Relaxed structures from a DFT study of La on Al's site in YAl3N4 (Cm)

They can include metastable forms and reference structures, such as a clean host or a free molecule. Learned potentials proposed many of the starting structures, and made any amorphous part.

A periodic cell (26 Al, 1 La, 36 N and 9 Y atoms, charge -1, net moment 1 μB), relaxed in HSE06:
72
Lattice="0 -9.8123 0 9.1326 0 5.0285 -8.6343 -4.9061 5.0669" pbc="T T T"
Y 0.022 -3.237 0.012
Y 0.038 -9.815 0.102
N 0.145 -4.925 1.272
N 0.143 -8.161 1.433
N 0.167 -1.636 1.473
Al 1.845 -4.911 2.036
Al 1.92 -8.072 2.087
Al 1.968 -1.738 2.075
Al -1.525 -8.1 2.293
Al -1.525 -1.709 2.309
Al -1.327 -4.932 2.417
N -1.82 -9.794 3.006
N -1.237 -3.291 3.344
N 4.756 -1.634 3.343
N 4.711 -8.196 3.398
N -1.239 -6.573 3.415
N 4.681 -4.889 3.477
N 1.55 -7.87 3.926
N 1.207 -4.897 3.876
N 1.609 -1.954 3.92
N -4.674 -9.817 3.973
N -4.596 -6.527 3.982
N 7.201 -6.54 3.967
N -4.557 -3.275 3.998
N 7.216 -3.265 3.977
La 0.356 -9.883 4.278
Al 6.318 -8.16 4.401
Al 0.418 -6.495 4.42
Al 0.398 -3.299 4.407
Al 6.341 -1.639 4.389
Al -5.495 -11.461 4.48
Al -5.496 -8.172 4.474
Al -5.492 -4.892 4.5
Al 6.312 -4.908 4.484
Y -2.756 -9.86 5.049
Y 3.096 -4.89 4.998
Y -2.597 -13.02 5.08
Y 3.37 -8.143 5.137
Y -2.67 -6.544 5.077
Y 3.448 -1.669 5.127
N 5.908 -1.733 6.347
N 3.377 -9.817 6.434
N -2.513 -8.216 6.383
N 5.899 -8.064 6.357
N 3.327 -6.451 6.417
N -2.53 -4.884 6.388
N 3.344 -3.343 6.427
N -5.797 -11.414 6.483
N -2.622 -11.422 6.48
N -5.767 -8.22 6.464
N 0.106 -6.534 6.523
N -5.817 -4.901 6.524
N 6.042 -4.916 6.502
N 0.103 -3.281 6.525
N 0.138 -9.8 6.829
Al 5.026 -6.47 7.124
Al 5.048 -3.342 7.139
Al -0.882 -11.406 7.153
Al 5.216 -9.803 7.19
Al -0.838 -8.198 7.202
Al -0.836 -4.899 7.159
Al -4.084 -11.439 7.541
Al -4.009 -8.2 7.493
Al 1.868 -6.517 7.525
Al -4.038 -4.895 7.475
Al 1.865 -3.286 7.514
Al 1.925 -9.813 7.58
N 2.039 -11.492 8.518
N 2.025 -8.132 8.529
N 1.989 -4.899 8.554
N -1.378 -4.898 9.042
Y 0.511 -11.484 10.061

A periodic cell (26 Al, 1 La, 36 N and 9 Y atoms, charge -3, net moment 1 μB), relaxed in HSE06:
72
Lattice="0 -9.8123 0 9.1326 0 5.0285 -8.6343 -4.9061 5.0669" pbc="T T T"
N 0.159 -4.895 1.061
N 0.169 -8.213 1.216
N 0.162 -1.62 1.228
Al 1.883 -4.92 1.821
Al 1.938 -8.163 1.899
Al 1.935 -1.653 1.909
Al -1.426 -4.915 2.107
Al -1.474 -8.196 2.175
Al -1.48 -1.609 2.186
N -1.341 -6.535 3.004
N -1.335 -3.279 3.044
N -1.513 -9.81 3.168
N 4.691 -8.172 3.364
N 4.671 -1.633 3.387
N 4.524 -4.917 3.464
N 1.225 -4.925 3.593
N 1.545 -7.972 3.708
N 1.502 -1.853 3.726
Al 0.371 -3.301 3.794
N -4.583 -9.813 3.932
N -4.412 -6.551 4.013
Al 0.315 -6.558 3.971
N -4.396 -3.26 4.019
N 6.986 -6.496 4.117
N 6.965 -3.313 4.109
N 6.985 -9.802 4.183
Al -5.366 -11.48 4.505
Al 6.21 -8.158 4.502
Al -5.368 -8.144 4.517
Al 6.111 -4.903 4.549
Al 6.207 -1.647 4.503
La 0.393 -9.756 4.631
Al -5.285 -4.909 4.56
Y -2.734 -9.798 5.016
Y 3.303 -8.097 5.046
Y -2.374 -6.568 5.039
Y 2.921 -4.913 5.017
Y -2.385 -3.269 5.044
Y 3.267 -1.717 5.047
N 3.209 -9.812 6.308
N -5.722 -11.439 6.408
N -2.531 -11.422 6.403
N -5.727 -8.194 6.428
N -2.567 -8.194 6.426
N 5.807 -8.165 6.421
N 3.291 -6.483 6.418
N -2.476 -4.918 6.41
N 3.287 -3.334 6.41
N 5.816 -1.649 6.432
N -5.704 -4.914 6.483
N 5.878 -4.9 6.469
Al 4.99 -9.81 7.098
Al 5.019 -3.308 7.146
N 0.095 -9.805 7.166
Al 5.029 -6.502 7.154
Al -0.952 -11.454 7.409
Al -0.95 -8.131 7.382
N 0.071 -13.086 7.507
Al -4.058 -11.443 7.491
Al -4.07 -8.183 7.511
Al -4.003 -4.911 7.483
Al -0.926 -4.916 7.463
Al 1.952 -13.101 7.697
Al 1.978 -9.813 7.691
N 0.087 -6.525 7.691
Al 1.966 -6.524 7.718
N 2.219 -11.455 8.575
N 2.229 -8.18 8.581
N 2.292 -4.894 8.639
Y 0.47 -11.506 9.894
Y 0.455 -8.106 9.857
Y 0.503 -4.924 9.883

A periodic cell (26 Al, 1 La, 36 N and 9 Y atoms, charge +1, net moment 1 μB), relaxed in HSE06:
72
Lattice="0 -9.8123 0 9.1326 0 5.0285 -8.6343 -4.9061 5.0669" pbc="T T T"
Y 0.066 -9.777 0.111
Y 0 -6.599 0.074
N 0.161 -4.914 1.305
N 0.145 -1.618 1.419
N 0.211 -8.192 1.617
Al 2.089 -8.117 2.006
Al 1.892 -4.908 2.026
Al 1.944 -1.729 2.055
Al -1.507 -1.676 2.336
Al -1.545 -8.15 2.41
Al -1.335 -4.896 2.434
N -1.704 -9.83 3.238
N 4.724 -8.186 3.378
N -1.256 -6.549 3.415
N 4.723 -4.903 3.44
N -1.211 -3.246 3.402
N 4.768 -1.629 3.361
N 1.47 -7.894 3.785
N -4.783 -9.813 3.894
N 1.27 -4.92 3.875
N 1.571 -1.929 3.894
N 7.209 -6.563 4.014
N -4.602 -6.537 3.953
N -4.587 -3.277 3.977
N 7.202 -3.255 3.984
Al -5.538 -11.481 4.444
Al 6.324 -8.189 4.422
Al -5.545 -8.144 4.447
Al 0.382 -6.453 4.413
Al 0.444 -3.333 4.405
Al 6.35 -1.623 4.413
La 0.35 -9.881 4.468
Al -5.498 -4.912 4.452
Al 6.327 -4.902 4.49
Y 3.163 -4.888 4.998
Y -2.646 -13.07 5.067
Y -2.953 -9.822 5.057
Y -8.629 -8.152 5.067
Y 3.316 -8.143 5.064
Y -2.688 -6.542 5.079
Y 3.407 -1.685 5.088
N -5.724 -11.41 6.445
N -2.498 -11.416 6.393
N 3.28 -9.806 6.361
N -2.518 -8.216 6.372
N 5.921 -8.135 6.4
N 3.332 -6.494 6.375
N -2.515 -4.896 6.396
N 3.339 -3.33 6.424
N 5.91 -1.68 6.39
N -5.756 -8.212 6.452
N 0.112 -6.552 6.472
N -5.782 -4.92 6.49
N 6.04 -4.903 6.505
N 0.115 -3.265 6.489
N 0.114 -9.818 6.873
Al 5.062 -9.816 7.129
Al 5.031 -6.488 7.114
Al -0.818 -4.901 7.146
Al 5.041 -3.322 7.133
Al -0.846 -11.44 7.242
Al -0.861 -8.198 7.213
Al -3.974 -11.435 7.511
Al -3.994 -8.182 7.501
Al 1.859 -6.527 7.492
Al -4.011 -4.916 7.474
Al 1.85 -3.289 7.502
Al 1.904 -9.821 7.612
N 1.963 -11.512 8.55
N 1.988 -8.122 8.506
N 1.971 -4.916 8.527
N -1.347 -4.895 9.046

A periodic cell (26 Al, 1 La, 36 N and 9 Y atoms, charge +2), relaxed in HSE06:
72
Lattice="0 -9.8123 0 9.1326 0 5.0285 -8.6343 -4.9061 5.0669" pbc="T T T"
Y 0.026 -6.591 0.015
Y 0.027 -3.227 0.019
Y 0.058 -9.813 0.099
N 0.156 -4.911 1.283
N 0.143 -8.198 1.504
N 0.145 -1.614 1.502
Al 1.951 -8.086 2.093
Al 1.851 -4.908 2.052
Al 1.954 -1.727 2.092
Al -1.543 -8.088 2.307
Al -1.542 -1.729 2.302
Al -1.311 -4.91 2.426
N -1.935 -9.817 3.082
N 4.771 -1.637 3.336
N 4.762 -8.182 3.351
N -1.21 -6.562 3.412
N 4.724 -4.909 3.436
N -1.207 -3.258 3.406
N -4.855 -9.811 3.946
N 1.579 -7.9 3.932
N 1.263 -4.907 3.894
N 1.589 -1.913 3.932
N -4.56 -6.514 3.995
N -4.557 -3.295 3.996
La 0.32 -9.814 4.122
Al 6.353 -8.173 4.401
Al 0.453 -6.497 4.421
Al 0.457 -3.314 4.418
Al 6.358 -1.638 4.398
Al -5.496 -4.904 4.491
Al 6.348 -4.905 4.474
Al -5.508 -11.57 4.559
Al -5.51 -8.053 4.557
Y 3.163 -4.902 5.008
Y -2.948 -9.811 5.052
Y 3.417 -8.137 5.114
Y -2.624 -6.534 5.062
Y -2.618 -3.275 5.058
Y 3.434 -1.673 5.11
N 5.939 -8.063 6.344
N 5.939 -1.749 6.339
N -2.593 -11.429 6.391
N 3.509 -9.813 6.386
N -2.586 -8.195 6.393
N 3.343 -6.472 6.418
N -2.524 -4.902 6.393
N 3.343 -3.332 6.418
N -5.774 -11.425 6.493
N -0.549 -9.808 6.484
N -5.772 -8.204 6.492
N 0.094 -6.549 6.512
N -5.824 -4.906 6.528
N 6.059 -4.906 6.503
N 0.091 -3.256 6.508
Al 5.317 -9.814 7.123
Al 5.045 -6.468 7.123
Al 5.046 -3.343 7.123
Al -0.917 -11.52 7.204
Al -0.911 -8.097 7.207
Al -0.828 -4.902 7.169
Al -4.067 -11.44 7.534
Al -4.067 -8.194 7.531
Al 1.871 -6.525 7.507
Al -4.042 -4.905 7.459
Al 1.87 -3.284 7.503
Al 2.626 -9.812 7.932
N 2.044 -11.495 8.534
N 2.042 -8.129 8.537
N 1.99 -4.904 8.533
N -1.399 -11.456 9.031
N -1.398 -8.167 9.032
N -1.357 -4.904 9.042

A periodic cell (26 Al, 1 La, 36 N and 9 Y atoms, charge -2, net moment 2 μB), relaxed in HSE06:
72
Lattice="0 -9.8123 0 9.1326 0 5.0285 -8.6343 -4.9061 5.0669" pbc="T T T"
Y 0.024 -9.812 0.118
N 0.141 -4.905 1.241
N 0.165 -8.166 1.463
N 0.167 -1.647 1.465
Al 1.823 -4.905 2.037
Al 1.959 -8.06 2.085
Al 1.962 -1.752 2.085
Al -1.545 -8.085 2.277
Al -1.546 -1.731 2.275
Al -1.342 -4.906 2.383
N -1.873 -9.815 2.88
N -1.259 -6.529 3.331
N -1.259 -3.284 3.334
N 4.718 -8.192 3.376
N 4.72 -1.621 3.375
N 4.646 -4.907 3.511
N 1.606 -7.833 3.924
N 1.157 -4.906 3.867
N 1.611 -1.982 3.925
N -4.611 -9.811 4
N -4.557 -6.529 4.003
N 7.208 -6.538 3.972
N -4.556 -3.279 4.002
N 7.207 -3.27 3.971
La 0.342 -9.818 4.124
Al 6.317 -8.154 4.389
Al 0.379 -6.53 4.399
Al 0.382 -3.285 4.399
Al 6.319 -1.655 4.388
Al -5.459 -11.44 4.489
Al -5.458 -8.181 4.489
Al -5.473 -4.904 4.52
Al 6.299 -4.904 4.484
Y 3.038 -4.906 5.004
Y -2.6 -13.024 5.084
Y -2.631 -9.808 5.055
Y -2.598 -6.601 5.083
Y 3.411 -8.139 5.154
Y 3.417 -1.674 5.155
N 5.884 -8.041 6.33
N 5.884 -1.771 6.328
N 3.328 -6.447 6.441
N -2.528 -4.906 6.38
N 3.326 -3.365 6.441
N -5.79 -11.4 6.477
N -2.603 -11.409 6.473
N 3.401 -9.812 6.459
N -5.789 -8.225 6.476
N -2.604 -8.213 6.475
N -5.81 -4.905 6.528
N 6.029 -4.906 6.489
N 0.105 -6.519 6.562
N 0.102 -3.289 6.558
N 0.155 -9.81 6.857
Al 5.035 -6.457 7.134
Al 5.035 -3.353 7.134
Al -0.86 -11.404 7.152
Al 5.26 -9.811 7.204
Al -0.859 -8.216 7.151
Al -0.84 -4.905 7.174
Al -4.073 -11.423 7.532
Al -4.073 -8.203 7.532
Al 1.867 -6.519 7.543
Al -4.034 -4.907 7.473
Al 1.866 -3.294 7.542
Al 1.93 -9.813 7.582
N 2.063 -11.49 8.535
N 2.065 -8.136 8.536
N 1.998 -4.905 8.589
N -1.392 -14.716 9.052
Y 0.521 -11.488 10.067
Y 0.523 -8.134 10.064

A periodic cell (26 Al, 1 La, 36 N and 9 Y atoms, charge -4), relaxed in HSE06:
72
Lattice="0 -9.8123 0 9.1326 0 5.0285 -8.6343 -4.9061 5.0669" pbc="T T T"
N 0.154 -4.903 1.032
N 0.168 -8.198 1.198
N 0.169 -1.61 1.204
Al 1.854 -4.908 1.824
Al 1.93 -8.153 1.891
Al 1.932 -1.661 1.897
Al -1.413 -4.907 2.099
Al -1.468 -8.19 2.168
Al -1.469 -1.622 2.169
N -1.345 -6.532 3.002
N -1.348 -3.281 3.002
N -1.508 -9.81 3.131
N 4.67 -8.177 3.38
N 4.673 -1.637 3.377
N 4.498 -4.906 3.477
N 1.2 -4.91 3.583
N 1.534 -7.966 3.695
N 1.54 -1.854 3.703
N -4.544 -9.811 3.942
N -4.399 -6.55 4.011
Al 0.315 -6.553 3.959
N -4.398 -3.257 4.01
Al 0.314 -3.266 3.958
N 6.96 -6.491 4.1
N 6.963 -3.318 4.101
N 6.965 -9.81 4.184
Al -5.347 -11.472 4.515
Al -5.347 -8.151 4.516
Al 6.201 -8.156 4.498
Al 6.097 -4.904 4.546
Al 6.203 -1.654 4.496
La 0.406 -9.817 4.607
Al -5.271 -4.905 4.563
Y -2.68 -9.815 5.019
Y 3.277 -8.096 5.048
Y -2.362 -6.563 5.044
Y 2.877 -4.905 5.016
Y -2.363 -3.256 5.046
Y 3.284 -1.724 5.049
N 3.219 -9.814 6.31
N -5.73 -11.432 6.413
N -2.577 -11.431 6.428
N -5.729 -8.196 6.414
N -2.575 -8.199 6.426
N 5.807 -8.159 6.419
N 3.288 -6.479 6.414
N -2.473 -4.909 6.419
N 3.288 -3.337 6.416
N 5.809 -1.65 6.418
N -5.698 -4.908 6.478
N 5.878 -4.907 6.462
Al 5.008 -9.811 7.099
Al 5.031 -6.499 7.146
Al 5.032 -3.312 7.147
N 0.1 -9.812 7.168
Al -0.951 -11.483 7.375
Al -0.947 -8.14 7.374
Al -4.085 -11.44 7.505
Al -4.083 -8.188 7.505
Al -4.006 -4.908 7.485
Al -0.921 -4.906 7.471
N 0.089 -13.095 7.687
Al 1.973 -13.101 7.724
Al 1.983 -9.813 7.688
N 0.09 -6.526 7.69
Al 1.974 -6.525 7.724
N 2.244 -11.442 8.579
N 2.244 -8.184 8.578
N 2.309 -4.907 8.646
Y 0.454 -11.51 9.849
Y 0.457 -8.105 9.851
Y 0.496 -4.906 9.863

A periodic cell (26 Al, 1 La, 36 N and 9 Y atoms, charge -3, net moment 1 μB), relaxed in HSE06:
72
Lattice="0 -9.8123 0 9.1326 0 5.0285 -8.6343 -4.9061 5.0669" pbc="T T T"
N 0.155 -4.906 1.09
N 0.165 -8.185 1.193
N 0.163 -1.627 1.196
Al 1.905 -4.907 1.817
Al 1.925 -8.147 1.901
Al 1.923 -1.667 1.904
Al -1.461 -4.903 2.104
Al -1.465 -8.206 2.173
Al -1.466 -1.6 2.176
N -1.355 -6.527 3.034
N -1.356 -3.278 3.036
N -1.484 -9.806 3.123
N 4.67 -8.176 3.382
N 4.67 -1.635 3.383
N 4.533 -4.905 3.461
N 1.247 -4.908 3.6
N 1.487 -7.88 3.691
N 1.486 -1.936 3.695
Al 0.341 -6.493 3.785
Al 0.34 -3.326 3.789
N -4.532 -9.812 3.973
N -4.408 -6.544 4.019
N -4.408 -3.268 4.019
N 6.972 -6.508 4.135
N 6.97 -3.305 4.136
N 6.998 -9.813 4.178
Al -5.343 -11.469 4.52
Al -5.343 -8.156 4.521
Al 6.192 -8.169 4.516
Al 6.109 -4.907 4.549
Al 6.192 -1.645 4.517
Al -5.306 -4.907 4.552
La 0.505 -9.816 4.651
Y -2.639 -9.815 5.026
Y 3.239 -8.158 5.026
Y -2.403 -6.556 5.045
Y 2.945 -4.909 5.022
Y -2.403 -3.263 5.048
Y 3.237 -1.661 5.028
N -5.721 -11.434 6.42
N -2.545 -11.438 6.428
N 3.27 -9.815 6.394
N -5.719 -8.192 6.422
N -2.543 -8.192 6.426
N 5.829 -8.16 6.436
N 3.279 -6.51 6.397
N -2.497 -4.91 6.413
N 3.278 -3.308 6.398
N 5.83 -1.651 6.439
N -5.732 -4.908 6.481
N 5.857 -4.906 6.467
Al 5.02 -9.811 7.134
Al 5.004 -6.518 7.142
Al 5.004 -3.293 7.143
N 0.103 -9.812 7.264
Al -0.966 -11.455 7.425
Al -0.966 -8.171 7.426
N 0.07 -13.081 7.505
Al -4.064 -11.442 7.506
Al -4.062 -8.182 7.506
N 0.071 -6.545 7.505
Al -4.031 -4.906 7.49
Al -0.938 -4.907 7.456
Al 1.956 -13.089 7.693
Al 2.008 -9.811 7.726
Al 1.958 -6.533 7.692
N 2.233 -11.459 8.605
N 2.233 -8.162 8.605
N 2.271 -4.905 8.621
Y 0.464 -11.488 9.874
Y 0.463 -8.135 9.875
Y 0.505 -4.907 9.897

A periodic cell (27 Al, 36 N and 9 Y atoms), relaxed in DD-RSH-CAM:
72
Lattice="0 -9.8123 0 9.1326 0 5.0285 -8.6343 -4.9061 5.0669" pbc="T T T"
N 0.149 -8.178 1.338
N 0.149 -4.907 1.338
N 0.149 -1.636 1.338
Al 1.85 -8.176 2.086
Al 1.85 -4.906 2.086
Al 1.85 -1.635 2.087
Al -1.325 -8.178 2.455
Al -1.325 -4.907 2.455
Al -1.325 -1.636 2.455
N -1.209 -9.813 3.444
N 4.713 -8.178 3.431
N -1.209 -6.542 3.444
N 4.713 -4.907 3.431
N -1.209 -3.271 3.444
N 4.713 -1.636 3.431
N -4.627 -9.811 3.972
N 1.295 -8.175 3.959
N -4.627 -6.54 3.972
N 1.295 -4.905 3.959
N -4.627 -3.269 3.972
N 1.295 -1.634 3.959
Al -5.519 -11.447 4.478
Al 0.403 -9.811 4.465
Al -5.519 -8.176 4.478
Al 6.326 -8.176 4.452
Al 0.403 -6.541 4.465
Al -5.519 -4.905 4.478
Al 6.326 -4.905 4.452
Al 0.403 -3.27 4.465
Al 6.326 -1.634 4.452
Y 3.221 -8.178 5.039
Y 3.221 -4.907 5.039
Y 3.221 -1.636 5.039
Y -8.624 -11.449 5.064
Y -2.701 -9.813 5.052
Y -8.624 -8.178 5.064
Y -2.701 -6.542 5.052
Y -8.624 -4.907 5.064
Y -2.701 -3.272 5.052
N -2.563 -11.449 6.392
N 3.359 -9.813 6.38
N -2.563 -8.178 6.392
N 3.359 -6.543 6.38
N -2.563 -4.907 6.392
N 3.359 -3.272 6.38
N -5.817 -11.447 6.529
N 0.106 -9.812 6.516
N -5.817 -8.176 6.529
N 6.028 -8.176 6.503
N 0.106 -6.541 6.516
N -5.817 -4.906 6.529
N 6.028 -4.906 6.503
N 0.106 -3.27 6.516
N 6.028 -1.635 6.504
Al -0.862 -11.447 7.141
Al 5.061 -9.812 7.128
Al -0.861 -8.176 7.141
Al 5.061 -6.541 7.128
Al -0.861 -4.906 7.141
Al 5.061 -3.27 7.128
Al -4.037 -11.448 7.509
Al 1.885 -9.813 7.497
Al -4.037 -8.178 7.509
Al 1.885 -6.542 7.497
Al -4.037 -4.907 7.509
Al 1.885 -3.272 7.497
N 2.001 -11.448 8.486
N 2.001 -8.178 8.486
N 2.001 -4.907 8.486
N -1.417 -11.446 9.013
N -1.417 -8.175 9.013
N -1.417 -4.905 9.013

A periodic cell (26 Al, 1 La, 36 N and 9 Y atoms, charge +1, net moment 1 μB), relaxed in DD-RSH-CAM:
72
Lattice="0 -9.8123 0 9.1326 0 5.0285 -8.6343 -4.9061 5.0669" pbc="T T T"
Y 0.041 -9.811 0.09
N 0.152 -4.909 1.271
N 0.144 -8.185 1.47
N 0.144 -1.626 1.47
Al 1.849 -4.907 2.043
Al 1.941 -8.082 2.087
Al 1.942 -1.728 2.088
Al -1.524 -8.078 2.305
Al -1.524 -1.735 2.305
Al -1.304 -4.907 2.431
N -1.913 -9.813 3.074
N 4.744 -8.18 3.384
N -1.207 -6.559 3.414
N 4.719 -4.905 3.436
N -1.206 -3.255 3.412
N 4.745 -1.63 3.382
N 1.563 -7.899 3.922
N 1.256 -4.905 3.885
N 1.566 -1.911 3.924
N -4.848 -9.812 3.957
N -4.579 -6.51 3.989
N -4.577 -3.301 3.99
La 0.302 -9.813 4.159
Al 6.335 -8.17 4.403
Al 0.444 -6.493 4.413
Al 0.445 -3.317 4.412
Al 6.336 -1.64 4.402
Al -5.51 -4.906 4.493
Al 6.33 -4.904 4.462
Al -5.507 -11.571 4.568
Al -5.508 -8.053 4.568
Y 3.156 -4.909 4.99
Y -8.617 -11.491 5.057
Y -2.945 -9.812 5.056
Y -8.617 -8.137 5.059
Y 3.394 -8.142 5.117
Y -2.649 -6.517 5.058
Y -2.646 -3.292 5.057
Y 3.398 -1.675 5.118
N -2.594 -11.441 6.362
N 3.542 -9.815 6.395
N -2.594 -8.182 6.36
N 5.953 -8.057 6.357
N 3.345 -6.471 6.412
N -2.529 -4.905 6.411
N 3.345 -3.346 6.412
N 5.952 -1.756 6.356
N -5.776 -11.427 6.496
N -5.776 -8.198 6.496
N 0.097 -6.545 6.519
N -5.823 -4.906 6.537
N 6.057 -4.906 6.509
N 0.096 -3.265 6.518
N -0.323 -9.81 6.569
Al 5.339 -9.813 7.123
Al 5.041 -6.47 7.119
Al 5.041 -3.344 7.12
Al -0.934 -11.502 7.185
Al -0.935 -8.119 7.185
Al -0.836 -4.905 7.165
Al -4.03 -11.451 7.524
Al -4.029 -8.172 7.523
Al 1.875 -6.525 7.504
Al -4.029 -4.905 7.49
Al 1.875 -3.289 7.504
Al 2.651 -9.813 7.936
N 2.061 -11.496 8.537
N 2.06 -8.13 8.537
N 1.986 -4.907 8.537
N -1.417 -11.456 9.022
N -1.417 -8.165 9.023
N -1.373 -4.904 9.045

A periodic cell (26 Al, 1 La, 36 N and 9 Y atoms), relaxed in DD-RSH-CAM:
72
Lattice="0 -9.8123 0 9.1326 0 5.0285 -8.6343 -4.9061 5.0669" pbc="T T T"
Y 0 -6.567 0
Y 0.001 -3.246 0.002
Y 0.059 -9.813 0.056
N 0.157 -4.907 1.3
N 0.142 -8.176 1.413
N 0.143 -1.636 1.417
Al 1.87 -4.906 2.03
Al 1.921 -8.094 2.06
Al 1.923 -1.718 2.061
Al -1.481 -8.148 2.346
Al -1.483 -1.667 2.346
Al -1.31 -4.908 2.44
N -1.666 -9.813 3.224
N 4.758 -8.186 3.364
N -1.218 -6.565 3.41
N 4.712 -4.906 3.44
N -1.216 -3.251 3.408
N 4.759 -1.626 3.361
N -4.76 -9.809 3.914
N 1.549 -7.901 3.899
N 1.257 -4.907 3.882
N 1.557 -1.918 3.9
N 7.186 -6.554 3.995
N -4.586 -6.533 3.976
N -4.585 -3.275 3.977
N 7.187 -3.253 3.995
Al 6.336 -8.187 4.414
Al 0.434 -6.492 4.404
Al 0.436 -3.322 4.403
Al 6.337 -1.621 4.411
Al -5.532 -11.48 4.464
La 0.391 -9.817 4.497
Al -5.534 -8.14 4.464
Al -5.499 -4.904 4.473
Al 6.312 -4.904 4.488
Y -2.908 -9.813 5.034
Y 3.149 -4.906 4.995
Y -2.652 -13.069 5.065
Y 3.388 -8.133 5.08
Y -2.654 -6.55 5.066
Y 3.394 -1.681 5.082
N -2.522 -11.407 6.382
N 3.287 -9.812 6.37
N -2.522 -8.214 6.379
N 5.917 -8.134 6.402
N 3.349 -6.48 6.399
N -2.531 -4.903 6.382
N 3.35 -3.334 6.401
N 5.916 -1.677 6.399
N -5.764 -11.419 6.464
N -5.763 -8.206 6.464
N 0.106 -6.549 6.504
N -5.816 -4.906 6.51
N 6.047 -4.905 6.516
N 0.105 -3.26 6.503
N 0.105 -9.81 6.916
Al 5.065 -9.811 7.133
Al 5.041 -6.489 7.128
Al -0.837 -4.904 7.14
Al 5.042 -3.321 7.129
Al -0.872 -11.43 7.232
Al -0.872 -8.19 7.231
Al -4.004 -11.444 7.5
Al -4.003 -8.182 7.499
Al 1.874 -6.527 7.497
Al -4.032 -4.906 7.467
Al 1.874 -3.285 7.497
Al 1.918 -9.812 7.613
N 2.007 -11.505 8.522
N 2.006 -8.119 8.522
N 2.001 -4.906 8.509
N -1.367 -4.903 9.026

A periodic cell (26 Al, 1 La, 36 N and 9 Y atoms, charge -1, net moment 1 μB), relaxed in DD-RSH-CAM:
72
Lattice="0 -9.8123 0 9.1326 0 5.0285 -8.6343 -4.9061 5.0669" pbc="T T T"
Y 0.038 -9.815 0.095
N 0.144 -4.923 1.273
N 0.141 -8.161 1.425
N 0.164 -1.637 1.464
Al 1.842 -4.912 2.035
Al 1.915 -8.069 2.086
Al 1.962 -1.742 2.072
Al -1.521 -8.103 2.295
Al -1.524 -1.706 2.307
Al -1.327 -4.927 2.417
N -1.814 -9.795 3.012
N -1.235 -3.288 3.347
N 4.759 -1.635 3.349
N 4.717 -8.196 3.4
N -1.237 -6.57 3.413
N 4.684 -4.89 3.476
N 1.549 -7.866 3.922
N 1.211 -4.9 3.875
N 1.606 -1.96 3.914
N -4.675 -9.817 3.97
N -4.594 -6.528 3.981
N 7.198 -6.54 3.97
N -4.559 -3.274 3.995
N 7.214 -3.264 3.978
La 0.357 -9.888 4.287
Al 6.318 -8.159 4.402
Al 0.419 -6.493 4.412
Al 0.402 -3.307 4.4
Al 6.341 -1.638 4.391
Al -5.496 -11.46 4.477
Al -5.496 -8.171 4.473
Al -5.491 -4.893 4.498
Al 6.31 -4.907 4.482
Y 3.1 -4.893 4.998
Y -2.601 -13.023 5.079
Y -2.761 -9.857 5.051
Y -8.613 -8.145 5.074
Y 3.368 -8.142 5.132
Y -2.667 -6.544 5.076
Y 3.444 -1.67 5.126
N 3.37 -9.817 6.429
N -2.515 -8.213 6.384
N 5.901 -8.065 6.362
N 3.329 -6.454 6.415
N -2.53 -4.885 6.388
N 3.343 -3.343 6.424
N 5.907 -1.731 6.351
N -5.798 -11.414 6.483
N -2.621 -11.424 6.475
N -5.769 -8.219 6.464
N 0.107 -6.534 6.529
N -5.815 -4.901 6.528
N 6.038 -4.915 6.505
N 0.103 -3.279 6.531
N 0.136 -9.799 6.846
Al 5.025 -6.47 7.123
Al 5.044 -3.341 7.136
Al -0.886 -11.404 7.158
Al 5.21 -9.802 7.188
Al -0.843 -8.198 7.205
Al -0.839 -4.899 7.159
Al -4.078 -11.441 7.539
Al -4.006 -8.198 7.496
Al 1.875 -6.518 7.526
Al -4.032 -4.896 7.479
Al 1.871 -3.287 7.516
Al 1.927 -9.812 7.582
N 2.041 -11.491 8.52
N 2.029 -8.132 8.531
N 1.995 -4.9 8.554
N -1.38 -4.898 9.041
Y 0.51 -11.481 10.06

A periodic cell (26 Al, 1 La, 36 N and 9 Y atoms, charge -2, net moment 2 μB), relaxed in DD-RSH-CAM:
72
Lattice="0 -9.8123 0 9.1326 0 5.0285 -8.6343 -4.9061 5.0669" pbc="T T T"
Y 0.026 -9.811 0.111
N 0.141 -4.905 1.241
N 0.163 -8.168 1.455
N 0.163 -1.645 1.457
Al 1.822 -4.905 2.034
Al 1.958 -8.056 2.08
Al 1.959 -1.756 2.08
Al -1.547 -8.087 2.272
Al -1.549 -1.727 2.27
Al -1.34 -4.905 2.384
N -1.879 -9.813 2.883
N -1.257 -6.53 3.331
N -1.258 -3.28 3.334
N 4.718 -8.192 3.381
N 4.719 -1.619 3.379
N 4.65 -4.905 3.511
N 1.608 -7.825 3.914
N 1.164 -4.907 3.867
N 1.612 -1.989 3.916
N -4.612 -9.812 4
N 7.238 -9.811 3.99
N -4.552 -6.531 4.001
N 7.203 -6.542 3.978
N -4.551 -3.277 4.001
N 7.202 -3.268 3.978
La 0.349 -9.818 4.088
Al 6.311 -8.155 4.393
Al 0.384 -6.528 4.384
Al 0.387 -3.288 4.385
Al 6.312 -1.655 4.391
Al -5.46 -11.442 4.486
Al -5.459 -8.18 4.486
Al -5.467 -4.904 4.517
Al 6.297 -4.905 4.484
Y 3.045 -4.907 5.005
Y -2.599 -13.027 5.085
Y -2.639 -9.808 5.061
Y -2.597 -6.598 5.084
Y 3.402 -8.136 5.152
Y 3.408 -1.678 5.153
N 5.883 -8.042 6.337
N 5.883 -1.769 6.334
N 3.328 -6.449 6.437
N -2.526 -4.907 6.38
N 3.326 -3.365 6.437
N -5.788 -11.4 6.478
N -2.602 -11.411 6.471
N 3.394 -9.813 6.456
N -5.788 -8.225 6.477
N -2.602 -8.212 6.472
N -5.804 -4.906 6.527
N 6.026 -4.906 6.493
N 0.105 -6.52 6.574
N 0.102 -3.29 6.569
N 0.15 -9.81 6.889
Al 5.03 -6.459 7.133
Al 5.03 -3.352 7.133
Al -0.863 -11.402 7.16
Al 5.253 -9.811 7.208
Al -0.863 -8.219 7.159
Al -0.843 -4.905 7.177
Al -4.065 -11.424 7.534
Al -4.065 -8.2 7.534
Al 1.875 -6.518 7.544
Al -4.028 -4.906 7.475
Al 1.873 -3.293 7.544
Al 1.93 -9.812 7.585
N 2.067 -11.491 8.539
N 2.069 -8.132 8.54
N 2.008 -4.904 8.589
Y 0.519 -11.485 10.065
Y 0.521 -8.139 10.062
